Relaxed structures from a DFT study of these cases:
- a regular Si-Si bond with added S near the interface of nitrided SiO2 on Si(001)
- a regular Si-Si bond near the interface of nitrided SiO2 on Si(001)

They can include metastable forms and reference structures, such as a clean host or a free molecule. Learned potentials proposed many of the starting structures, and made any amorphous part.

A periodic cell (H5N9O79SSi169, charge -2), relaxed in r2SCAN:
263
Lattice="12.1738 0 0 0 12.1738 0 0.1774 0.0424 29.7856" pbc="T T T"
O 0.761 5.766 0.126
O 4.864 9.854 0.144
O 7.22 2.598 0.267
Si 10.702 11.725 0.346
Si 1.618 0.29 0.375
Si 4.046 5.384 0.548
Si 8.768 3.053 0.558
O 1.31 3.388 0.602
Si 10.78 7.874 0.597
Si 6.361 10.364 0.611
Si 5.792 1.919 0.663
Si 8.503 7.001 0.733
Si 3.427 9.282 0.73
Si 0.079 6.333 1.562
Si 9.795 1.267 1.734
Si 1.421 2.212 1.743
Si 10.948 9.871 1.799
Si 4.869 3.668 1.901
Si 8.623 4.968 1.881
Si 3.769 7.291 1.871
Si 7.353 8.646 1.901
Si 6.114 0.041 1.993
Si 2.427 10.939 1.969
Si 11.654 1.853 3.089
Si 10.568 5.454 3.089
Si 1.846 6.754 3.115
Si 8.033 0.623 3.212
Si 3.086 2.981 3.24
Si 6.753 4.33 3.195
Si 5.564 7.923 3.242
Si 9.175 9.281 3.238
Si 0.597 10.306 3.237
Si 4.251 11.647 3.296
Si 9.862 7.329 4.445
Si 0.042 0.037 4.513
Si 7.39 2.48 4.53
Si 11.059 3.658 4.517
Si 2.447 4.89 4.479
Si 6.158 6.113 4.605
Si 1.259 8.508 4.576
Si 4.904 9.765 4.567
Si 3.71 1.259 4.679
Si 8.584 11.03 4.653
Si 1.846 0.632 5.94
Si 5.583 1.872 5.945
Si 9.216 3.091 5.89
Si 0.674 4.283 5.902
Si 4.283 5.494 5.884
Si 8.032 6.734 5.875
Si 11.608 7.923 5.913
Si 3.09 9.14 5.926
Si 6.729 10.388 5.938
Si 10.434 11.624 5.952
Si 7.378 8.543 7.247
Si 6.15 0.035 7.297
Si 9.811 1.278 7.28
Si 1.274 2.477 7.286
Si 4.931 3.7 7.274
Si 8.607 4.915 7.252
Si 0.056 6.105 7.266
Si 3.703 7.31 7.27
Si 11.027 9.763 7.27
Si 2.483 10.974 7.276
Si 7.991 0.64 8.631
Si 3.109 3.077 8.641
Si 6.766 4.323 8.615
Si 10.417 5.521 8.633
Si 1.879 6.708 8.639
Si 5.548 7.927 8.606
Si 9.192 9.16 8.622
Si 0.677 10.363 8.64
Si 4.309 11.594 8.637
Si 11.627 1.88 8.651
Si 0.069 0.028 9.98
Si 3.69 1.243 9.999
Si 7.378 2.479 9.963
Si 11.036 3.714 10.001
Si 2.515 4.904 10.022
Si 6.16 6.137 10.013
Si 9.798 7.341 10.004
Si 1.281 8.541 9.999
Si 4.928 9.749 9.977
Si 8.593 10.981 9.995
Si 5.546 1.859 11.3
Si 9.198 3.107 11.32
Si 6.753 10.36 11.333
Si 10.432 11.588 11.337
Si 1.868 0.625 11.375
Si 0.688 4.285 11.376
Si 4.341 5.547 11.392
Si 7.978 6.736 11.389
Si 11.621 7.967 11.354
Si 3.115 9.132 11.354
Si 6.117 0.023 12.643
Si 9.855 1.284 12.629
Si 4.988 3.682 12.668
Si 8.592 4.892 12.727
Si 0.087 6.147 12.686
Si 7.362 8.567 12.744
Si 11.017 9.786 12.744
Si 2.469 10.935 12.705
Si 1.278 2.449 12.76
Si 3.738 7.37 12.8
Si 7.993 0.691 13.882
Si 3.196 3.051 14.019
Si 10.455 5.516 14.023
Si 4.295 11.555 14.025
Si 11.597 1.833 14.128
Si 6.773 4.255 14.104
Si 1.862 6.733 14.115
Si 9.177 9.219 14.109
Si 0.679 10.319 14.13
Si 5.584 7.979 14.186
Si 8.503 11.157 15.348
Si 3.767 1.212 15.37
Si 7.402 2.374 15.39
Si 2.55 4.854 15.351
Si 9.794 7.308 15.361
Si 11.042 3.755 15.452
Si 6.164 6.046 15.49
Si 4.957 9.88 15.543
Si 12.244 12.128 15.486
Si 1.209 8.498 15.571
Si 5.746 1.28 16.643
Si 1.87 0.905 16.714
Si 9.247 2.956 16.724
Si 0.904 3.881 16.672
Si 4.178 5.824 16.734
Si 7.934 6.962 16.705
Si 6.58 11.219 16.725
Si 10.274 11.802 16.746
Si 3.193 8.887 16.794
Si 11.417 8.013 16.874
H 10.871 9.392 16.92
O 7.255 8.477 17.024
O 3.723 7.361 17.066
O 1.471 2.427 17.216
S 10.647 1.591 17.583
H 5.545 1.85 18.003
O 0.749 4.861 17.972
O 2.273 12.154 18.022
O 8.609 3.558 18.153
O 4.223 5.165 18.24
N 9.892 11.024 18.28
N 3.01 9.495 18.443
O 0.399 10.4 18.438
N 7.124 10.777 18.393
Si 7.027 9.062 18.531
Si 1.936 10.785 18.822
Si 8.387 6.623 18.997
O 5.556 8.666 19.044
Si 8.444 11.624 19.093
O 8.176 1.089 19.206
Si 11.185 7.396 19.249
Si 11.18 10.447 19.268
O 8.105 8.215 19.429
Si 8.267 2.703 19.506
Si 0.837 5.163 19.548
O 7.139 5.751 19.539
N 9.934 6.145 19.649
Si 4.052 8.721 19.603
Si 3.786 5.586 19.748
O 0.414 6.724 19.762
O 3.649 7.188 19.961
O 6.804 3.198 20.057
O 2.335 4.935 20.107
N 10.969 8.916 20.117
O 11.866 4.272 20.276
O 1.958 11.029 20.423
O 11.292 11.631 20.394
Si 6.512 4.707 20.59
O 8.691 11.183 20.643
Si 10.345 4.743 20.669
O 4.921 4.954 20.72
N 9.357 3.257 20.768
O 4.043 9.61 20.971
Si 10.049 11.635 21.434
Si 2.913 10.564 21.637
Si 10.722 8.948 21.838
O 7.33 5.017 21.962
O 9.841 0.866 22.112
O 10.481 5.306 22.21
Si 9.299 2.368 22.287
O 9.421 8.118 22.31
O 3.471 11.928 22.301
O 10.435 10.444 22.434
O 12.027 8.44 22.656
O 2.157 9.695 22.759
O 7.837 2.216 23.018
O 5.84 0.482 23.09
O 10.365 2.99 23.318
Si 7.024 5.648 23.413
Si 10.975 4.468 23.508
O 5.427 5.521 23.481
Si 4.3 0.299 23.561
O 0.411 4.418 23.597
O 7.389 7.217 23.592
Si 0.957 9.1 23.641
Si 8.715 8.143 23.777
Si 6.982 1.216 23.983
O 2.877 5.246 24.011
O 3.846 1.756 24.149
O 8.383 9.643 24.321
O 7.922 0.068 24.572
O 7.768 4.774 24.557
Si 4.351 5.426 24.649
O 1.464 7.92 24.619
O 0.383 10.282 24.57
Si 1.552 4.632 24.711
H 9.606 7.502 24.735
O 4.139 11.376 24.742
O 10.358 5.028 24.889
O 10.295 11.444 25.075
O 6.178 1.955 25.223
Si 8.739 10.993 25.163
Si 4.617 2.446 25.433
O 1.874 3.289 25.54
O 4.644 4.069 25.486
O 4.506 6.779 25.52
Si 8.971 4.634 25.643
Si 11.669 10.924 25.743
O 1.058 5.644 25.847
O 5.357 9.379 25.892
Si 0.899 7.221 25.968
O 9.052 3.136 26.248
O 11.504 7.463 26.211
Si 4.349 10.638 26.15
Si 5.265 7.854 26.473
O 0.36 12.063 26.484
O 2.972 9.979 26.715
O 8.376 10.763 26.714
O 6.747 7.348 26.788
N 3.765 2.035 26.89
O 8.731 5.654 26.85
O 11.26 9.889 26.906
Si 2.287 2.935 27.074
O 1.71 7.743 27.248
O 9.217 8.2 27.25
O 4.846 11.741 27.242
Si 10.815 8.409 27.325
O 10.794 1.484 27.456
Si 8.154 7.008 27.492
Si 9.393 2.263 27.585
O 1.143 2.032 27.726
Si 2.868 8.722 27.749
Si 12.241 0.847 27.767
N 8.229 1.046 27.844
H 7.264 1.352 27.835
O 4.304 7.951 27.775
Si 4.206 0.841 28.049
O 2.347 4.256 28.03
Si 8.446 11.55 28.133
O 9.543 3.312 28.825
O 11.36 8.084 28.789
O 9.87 11.335 28.894
O 2.938 0.407 28.954
O 5.347 1.481 28.998
O 7.293 10.85 29.019
O 7.935 6.794 29.059
H 5.123 5.615 29.163
O 2.559 9.184 29.246
N 0.213 0.11 29.339
Si 2.106 4.701 29.6

A periodic cell (H5N9O79SSi169, charge -1, net moment 1 μB), relaxed in r2SCAN:
263
Lattice="12.1738 0 0 0 12.1738 0 0.1774 0.0424 29.7856" pbc="T T T"
O 0.759 5.768 0.132
O 4.864 9.852 0.159
O 7.22 2.595 0.288
Si 10.7 11.724 0.345
Si 1.617 0.288 0.377
Si 8.768 3.052 0.559
O 1.308 3.399 0.621
Si 4.046 5.384 0.551
Si 10.779 7.878 0.602
Si 6.362 10.365 0.613
Si 5.789 1.916 0.665
Si 8.499 6.997 0.735
Si 3.424 9.279 0.732
Si 0.083 6.337 1.564
Si 9.797 1.266 1.737
Si 1.422 2.212 1.747
Si 10.949 9.874 1.809
Si 4.866 3.667 1.902
Si 8.622 4.966 1.888
Si 3.768 7.29 1.877
Si 7.354 8.646 1.904
Si 6.112 0.04 2
Si 2.426 10.938 1.972
Si 11.653 1.85 3.096
Si 10.57 5.447 3.091
Si 1.848 6.755 3.122
Si 8.034 0.621 3.216
Si 3.088 2.978 3.246
Si 6.75 4.328 3.198
Si 5.566 7.922 3.245
Si 9.173 9.284 3.244
Si 0.6 10.305 3.245
Si 4.25 11.646 3.3
Si 9.866 7.329 4.445
Si 0.044 0.034 4.523
Si 7.39 2.479 4.533
Si 11.064 3.654 4.522
Si 2.445 4.888 4.484
Si 6.159 6.111 4.605
Si 1.261 8.508 4.583
Si 4.906 9.764 4.57
Si 3.712 1.256 4.684
Si 8.585 11.031 4.658
Si 1.848 0.632 5.946
Si 5.585 1.87 5.949
Si 9.217 3.087 5.89
Si 0.674 4.282 5.909
Si 4.283 5.493 5.884
Si 8.037 6.73 5.872
Si 11.611 7.922 5.917
Si 3.093 9.14 5.929
Si 6.73 10.387 5.94
Si 10.437 11.621 5.956
Si 7.385 8.541 7.248
Si 6.15 0.034 7.304
Si 9.814 1.276 7.284
Si 1.275 2.476 7.292
Si 4.931 3.698 7.277
Si 8.61 4.912 7.256
Si 0.057 6.104 7.272
Si 3.703 7.308 7.274
Si 11.03 9.761 7.277
Si 2.486 10.973 7.279
Si 7.994 0.637 8.635
Si 3.11 3.075 8.645
Si 6.767 4.321 8.619
Si 10.418 5.519 8.639
Si 1.88 6.708 8.644
Si 5.552 7.924 8.606
Si 9.194 9.16 8.628
Si 0.681 10.361 8.643
Si 4.309 11.594 8.642
Si 11.628 1.878 8.655
Si 0.072 0.026 9.981
Si 3.691 1.243 10.002
Si 7.379 2.476 9.962
Si 11.038 3.712 10.004
Si 2.516 4.901 10.025
Si 6.161 6.135 10.013
Si 9.798 7.34 10.006
Si 1.283 8.539 10.003
Si 4.933 9.747 9.975
Si 8.595 10.98 9.997
Si 5.547 1.858 11.301
Si 9.199 3.106 11.321
Si 6.755 10.359 11.334
Si 10.435 11.586 11.34
Si 1.869 0.623 11.378
Si 0.69 4.285 11.381
Si 4.342 5.545 11.395
Si 7.979 6.737 11.389
Si 11.621 7.966 11.357
Si 3.12 9.129 11.354
Si 6.117 0.022 12.645
Si 9.855 1.282 12.63
Si 4.989 3.679 12.672
Si 8.591 4.891 12.728
Si 0.087 6.147 12.689
Si 7.362 8.567 12.749
Si 11.015 9.784 12.747
Si 2.472 10.933 12.703
Si 1.278 2.447 12.762
Si 3.738 7.369 12.804
Si 7.993 0.689 13.881
Si 3.195 3.05 14.019
Si 10.452 5.517 14.023
Si 4.295 11.556 14.024
Si 11.595 1.834 14.127
Si 6.774 4.257 14.107
Si 1.862 6.735 14.116
Si 9.176 9.216 14.112
Si 0.68 10.317 14.125
Si 5.583 7.981 14.19
Si 2.55 4.855 15.35
Si 8.502 11.154 15.346
Si 3.767 1.212 15.37
Si 7.399 2.373 15.386
Si 9.795 7.307 15.365
Si 11.037 3.756 15.452
Si 6.165 6.047 15.495
Si 4.957 9.881 15.544
Si 12.241 12.126 15.482
Si 1.207 8.501 15.572
Si 5.744 1.283 16.644
Si 1.867 0.901 16.713
Si 9.244 2.956 16.727
Si 0.902 3.887 16.672
Si 4.177 5.824 16.737
Si 7.934 6.965 16.713
Si 6.58 11.219 16.724
Si 10.273 11.793 16.745
Si 3.19 8.89 16.798
Si 11.416 8.017 16.877
H 10.868 9.397 16.901
O 7.257 8.482 17.02
O 3.721 7.362 17.05
O 1.465 2.427 17.199
S 10.646 1.588 17.565
H 5.546 1.856 18.002
O 0.751 4.866 17.968
O 2.269 12.15 18.018
O 8.607 3.562 18.149
O 4.219 5.166 18.24
N 9.889 11.024 18.278
N 3.006 9.495 18.442
O 0.393 10.401 18.436
N 7.122 10.781 18.387
Si 7.024 9.065 18.529
Si 1.931 10.784 18.825
Si 8.382 6.627 19.007
O 5.55 8.67 19.033
Si 8.442 11.629 19.091
O 8.177 1.094 19.193
Si 11.181 7.4 19.256
Si 11.177 10.449 19.272
O 8.101 8.22 19.429
Si 8.263 2.708 19.506
Si 0.834 5.167 19.548
O 7.135 5.754 19.543
Si 4.05 8.724 19.606
N 9.931 6.15 19.65
Si 3.783 5.587 19.751
O 0.412 6.728 19.757
O 3.648 7.19 19.956
O 6.8 3.201 20.052
O 2.331 4.937 20.106
N 10.965 8.919 20.12
O 11.86 4.274 20.266
O 1.955 11.029 20.423
O 11.286 11.637 20.392
Si 6.508 4.708 20.595
O 8.687 11.19 20.64
Si 10.343 4.745 20.67
O 4.918 4.955 20.721
N 9.352 3.261 20.767
O 4.04 9.614 20.971
Si 10.045 11.64 21.435
Si 2.908 10.564 21.641
Si 10.715 8.952 21.843
O 7.327 5.017 21.966
O 9.837 0.873 22.109
O 10.483 5.308 22.209
Si 9.291 2.372 22.289
O 9.412 8.122 22.31
O 3.464 11.926 22.307
O 10.43 10.449 22.434
O 12.018 8.443 22.662
O 2.152 9.688 22.757
O 7.828 2.216 23.015
O 5.835 0.477 23.097
O 10.354 2.997 23.321
Si 7.019 5.647 23.418
Si 10.972 4.471 23.51
O 5.422 5.519 23.485
Si 4.294 0.298 23.567
O 0.407 4.415 23.601
O 7.386 7.216 23.599
Si 0.952 9.1 23.644
Si 8.71 8.145 23.78
Si 6.977 1.216 23.985
O 2.873 5.244 24.018
O 3.843 1.755 24.155
O 8.377 9.645 24.324
O 7.925 0.074 24.575
O 7.764 4.771 24.562
O 1.456 7.919 24.625
O 0.385 10.284 24.574
Si 1.547 4.63 24.717
Si 4.347 5.424 24.655
H 9.606 7.509 24.736
O 4.13 11.376 24.749
O 10.354 5.035 24.889
O 10.293 11.441 25.081
O 6.176 1.954 25.228
Si 8.736 10.994 25.164
Si 4.616 2.446 25.437
O 1.867 3.287 25.549
O 4.639 4.068 25.493
O 4.503 6.776 25.527
Si 8.969 4.637 25.643
Si 11.668 10.923 25.747
O 1.053 5.641 25.853
O 5.351 9.378 25.899
Si 0.894 7.218 25.973
O 11.498 7.459 26.223
Si 4.343 10.637 26.155
O 9.056 3.14 26.252
Si 5.26 7.852 26.479
O 0.358 12.064 26.491
O 2.967 9.98 26.725
O 8.371 10.765 26.717
O 6.742 7.35 26.799
N 3.764 2.034 26.896
O 8.73 5.656 26.853
O 11.262 9.89 26.914
Si 2.285 2.933 27.078
O 4.844 11.738 27.249
O 1.704 7.74 27.255
O 9.214 8.203 27.265
Si 10.812 8.412 27.33
O 10.794 1.486 27.474
Si 8.152 7.008 27.495
Si 9.394 2.267 27.587
O 1.146 2.03 27.742
Si 12.242 0.847 27.771
H 7.264 1.351 27.807
O 4.299 7.949 27.783
Si 2.863 8.719 27.753
N 8.23 1.05 27.851
O 2.346 4.253 28.039
Si 4.205 0.839 28.051
Si 8.443 11.553 28.132
O 9.54 3.316 28.831
O 11.356 8.09 28.8
O 9.864 11.334 28.903
O 2.941 0.405 28.965
O 5.344 1.478 29.006
O 7.291 10.854 29.025
O 7.936 6.787 29.064
H 5.128 5.621 29.172
N 0.212 0.108 29.347
O 2.555 9.18 29.254
Si 2.104 4.702 29.603

A periodic cell (H5N9O79SSi169), relaxed in r2SCAN:
263
Lattice="12.1738 0 0 0 12.1738 0 0.1774 0.0424 29.7856" pbc="T T T"
O 0.751 5.765 0.131
O 4.863 9.852 0.168
O 7.222 2.591 0.294
Si 10.704 11.721 0.338
Si 1.614 0.283 0.367
Si 8.772 3.045 0.545
Si 4.041 5.383 0.541
O 1.301 3.406 0.63
Si 10.784 7.88 0.594
Si 6.363 10.366 0.606
Si 5.79 1.91 0.657
Si 8.505 6.987 0.717
Si 3.418 9.275 0.717
Si 0.084 6.339 1.559
Si 9.799 1.261 1.73
Si 1.419 2.208 1.74
Si 10.95 9.874 1.809
Si 4.863 3.665 1.889
Si 8.624 4.959 1.879
Si 3.765 7.288 1.868
Si 7.356 8.638 1.886
Si 6.111 0.037 1.998
Si 2.422 10.932 1.962
Si 11.65 1.846 3.094
Si 10.568 5.439 3.087
Si 1.849 6.755 3.119
Si 8.034 0.618 3.212
Si 3.088 2.973 3.238
Si 6.747 4.323 3.187
Si 5.567 7.917 3.231
Si 9.168 9.282 3.237
Si 0.6 10.302 3.244
Si 4.245 11.642 3.291
Si 9.86 7.328 4.439
Si 0.042 0.03 4.521
Si 7.388 2.478 4.525
Si 11.063 3.65 4.519
Si 2.437 4.883 4.477
Si 6.156 6.105 4.59
Si 1.258 8.506 4.581
Si 4.905 9.76 4.558
Si 3.71 1.252 4.675
Si 8.582 11.027 4.651
Si 1.845 0.633 5.936
Si 5.582 1.864 5.937
Si 9.214 3.084 5.885
Si 0.669 4.282 5.907
Si 4.276 5.489 5.869
Si 8.03 6.725 5.863
Si 11.605 7.921 5.913
Si 3.092 9.138 5.917
Si 6.725 10.383 5.931
Si 10.434 11.616 5.948
Si 7.375 8.538 7.247
Si 6.144 0.028 7.297
Si 9.812 1.27 7.276
Si 1.267 2.473 7.285
Si 4.925 3.692 7.264
Si 8.607 4.913 7.257
Si 0.048 6.104 7.271
Si 3.694 7.302 7.262
Si 11.026 9.76 7.275
Si 2.483 10.974 7.263
Si 7.991 0.629 8.623
Si 11.623 1.875 8.649
Si 3.103 3.071 8.632
Si 6.756 4.319 8.612
Si 10.412 5.52 8.646
Si 1.872 6.714 8.637
Si 5.533 7.917 8.604
Si 9.186 9.156 8.624
Si 0.681 10.368 8.63
Si 4.302 11.589 8.631
Si 7.373 2.468 9.942
Si 0.063 0.024 9.977
Si 3.682 1.237 9.986
Si 11.031 3.706 10.002
Si 2.515 4.902 10.005
Si 6.152 6.13 10.008
Si 9.794 7.347 10.011
Si 1.281 8.552 9.992
Si 4.897 9.74 9.971
Si 8.581 10.973 9.988
Si 5.541 1.847 11.276
Si 9.186 3.094 11.313
Si 6.732 10.331 11.307
Si 10.421 11.583 11.33
Si 1.866 0.619 11.372
Si 0.693 4.293 11.362
Si 4.325 5.551 11.39
Si 7.972 6.729 11.386
Si 11.625 8.002 11.351
Si 3.082 9.147 11.384
Si 9.804 1.258 12.624
Si 4.992 3.672 12.643
Si 0.114 6.176 12.648
Si 6.069 12.159 12.601
Si 1.287 2.454 12.734
Si 8.594 4.88 12.725
Si 7.346 8.557 12.743
Si 3.726 7.38 12.812
Si 10.989 9.801 12.765
Si 2.395 10.947 12.761
Si 7.932 0.6 13.841
Si 3.212 3.04 13.999
Si 10.489 5.538 13.963
Si 4.268 11.536 14.019
Si 11.593 1.815 14.065
Si 6.761 4.26 14.092
Si 1.854 6.761 14.129
Si 9.158 9.186 14.111
Si 5.58 7.974 14.197
Si 0.571 10.392 14.231
Si 7.295 2.304 15.27
Si 11.381 3.814 15.259
Si 2.717 4.904 15.314
Si 8.479 11.102 15.35
Si 3.718 1.186 15.361
Si 9.828 7.29 15.359
Si 6.215 6.055 15.503
Si 4.946 9.87 15.55
Si 12.089 0.086 15.604
Si 1.164 8.534 15.599
Si 5.696 1.23 16.624
Si 1.109 3.961 16.62
Si 1.823 0.934 16.732
Si 7.988 6.929 16.715
Si 4.254 5.873 16.755
Si 3.161 8.909 16.795
Si 6.582 11.166 16.764
Si 9.989 12.166 16.803
Si 8.939 2.304 16.903
Si 11.382 8.047 16.909
S 10.198 3.981 17.022
O 3.699 7.383 17.03
O 7.282 8.437 17.028
H 10.776 9.409 16.983
O 1.448 2.463 17.227
O 0.83 4.941 17.894
H 5.524 1.863 17.958
O 2.262 12.179 18.015
O 8.096 2.863 18.212
O 4.23 5.208 18.251
N 9.866 11.299 18.338
N 2.964 9.519 18.43
O 0.357 10.484 18.416
N 7.118 10.689 18.434
Si 6.979 8.975 18.542
Si 1.903 10.817 18.826
Si 8.358 6.53 19.007
O 5.479 8.604 18.978
Si 11.145 7.391 19.26
Si 11.144 10.529 19.258
Si 8.383 11.518 19.256
O 7.186 5.5 19.441
Si 0.816 5.157 19.499
O 7.988 8.088 19.477
Si 3.997 8.73 19.592
O 8.009 0.875 19.692
N 9.906 6.12 19.668
Si 8.033 2.498 19.767
Si 3.745 5.618 19.755
O 0.371 6.706 19.756
O 3.544 7.215 19.95
O 2.308 4.923 20.083
N 10.943 8.944 20.08
O 11.832 4.223 20.16
O 6.646 3.107 20.367
O 1.949 11.049 20.424
O 11.292 11.639 20.453
Si 10.323 4.674 20.635
Si 6.473 4.699 20.653
O 4.902 5.06 20.743
O 8.766 10.902 20.716
N 9.3 3.188 20.784
O 4.039 9.633 20.944
Si 10.057 11.554 21.504
Si 2.918 10.587 21.635
Si 10.762 8.927 21.829
O 7.347 5.151 21.945
O 9.727 0.773 22.157
O 10.511 5.221 22.172
Si 9.31 2.316 22.329
O 9.46 8.103 22.315
O 3.499 11.943 22.292
O 10.537 10.402 22.502
O 12.09 8.399 22.598
O 2.176 9.718 22.764
O 5.865 0.503 23.11
O 7.864 2.251 23.099
O 10.451 2.908 23.294
Si 7.044 5.696 23.431
Si 11.019 4.408 23.479
O 5.452 5.524 23.504
Si 4.32 0.31 23.562
O 0.453 4.391 23.57
O 7.404 7.261 23.638
Si 0.976 9.083 23.622
Si 8.751 8.162 23.783
Si 6.993 1.229 24.026
O 2.901 5.24 24.019
O 3.859 1.762 24.161
O 8.418 9.665 24.312
O 7.795 4.793 24.547
O 7.928 0.079 24.617
O 1.483 7.906 24.607
O 0.377 10.242 24.57
Si 1.571 4.621 24.702
Si 4.369 5.426 24.666
H 9.643 7.525 24.744
O 4.156 11.379 24.737
O 10.389 4.98 24.85
O 10.312 11.459 25.097
Si 8.758 11.001 25.174
O 6.181 1.953 25.268
Si 4.622 2.45 25.449
O 1.879 3.28 25.545
O 4.652 4.072 25.511
O 4.518 6.78 25.536
Si 9.002 4.63 25.62
Si 11.687 10.914 25.742
O 1.055 5.631 25.831
O 5.378 9.38 25.896
Si 0.917 7.209 25.955
Si 4.361 10.634 26.14
O 9.063 3.134 26.24
O 11.525 7.464 26.22
Si 5.288 7.855 26.477
O 0.385 12.054 26.482
O 2.983 9.969 26.703
O 8.39 10.746 26.724
O 8.784 5.66 26.827
O 6.769 7.341 26.793
N 3.763 2.033 26.904
O 11.278 9.895 26.924
Si 2.285 2.929 27.076
O 1.738 7.717 27.239
O 4.845 11.733 27.247
O 9.239 8.2 27.275
Si 10.837 8.412 27.328
O 10.798 1.468 27.464
Si 8.182 6.997 27.477
Si 9.4 2.257 27.571
O 1.146 2.028 27.746
Si 2.885 8.711 27.734
Si 12.249 0.837 27.757
N 8.235 1.044 27.842
H 7.269 1.341 27.77
O 4.331 7.96 27.786
Si 4.206 0.833 28.046
O 2.338 4.251 28.038
Si 8.446 11.547 28.128
O 9.546 3.304 28.821
O 11.38 8.089 28.802
O 9.859 11.326 28.913
O 2.945 0.401 28.97
O 5.348 1.467 29.004
O 7.96 6.758 29.047
O 7.287 10.859 29.022
H 5.126 5.626 29.166
O 2.561 9.176 29.234
N 0.214 0.101 29.341
Si 2.097 4.701 29.596
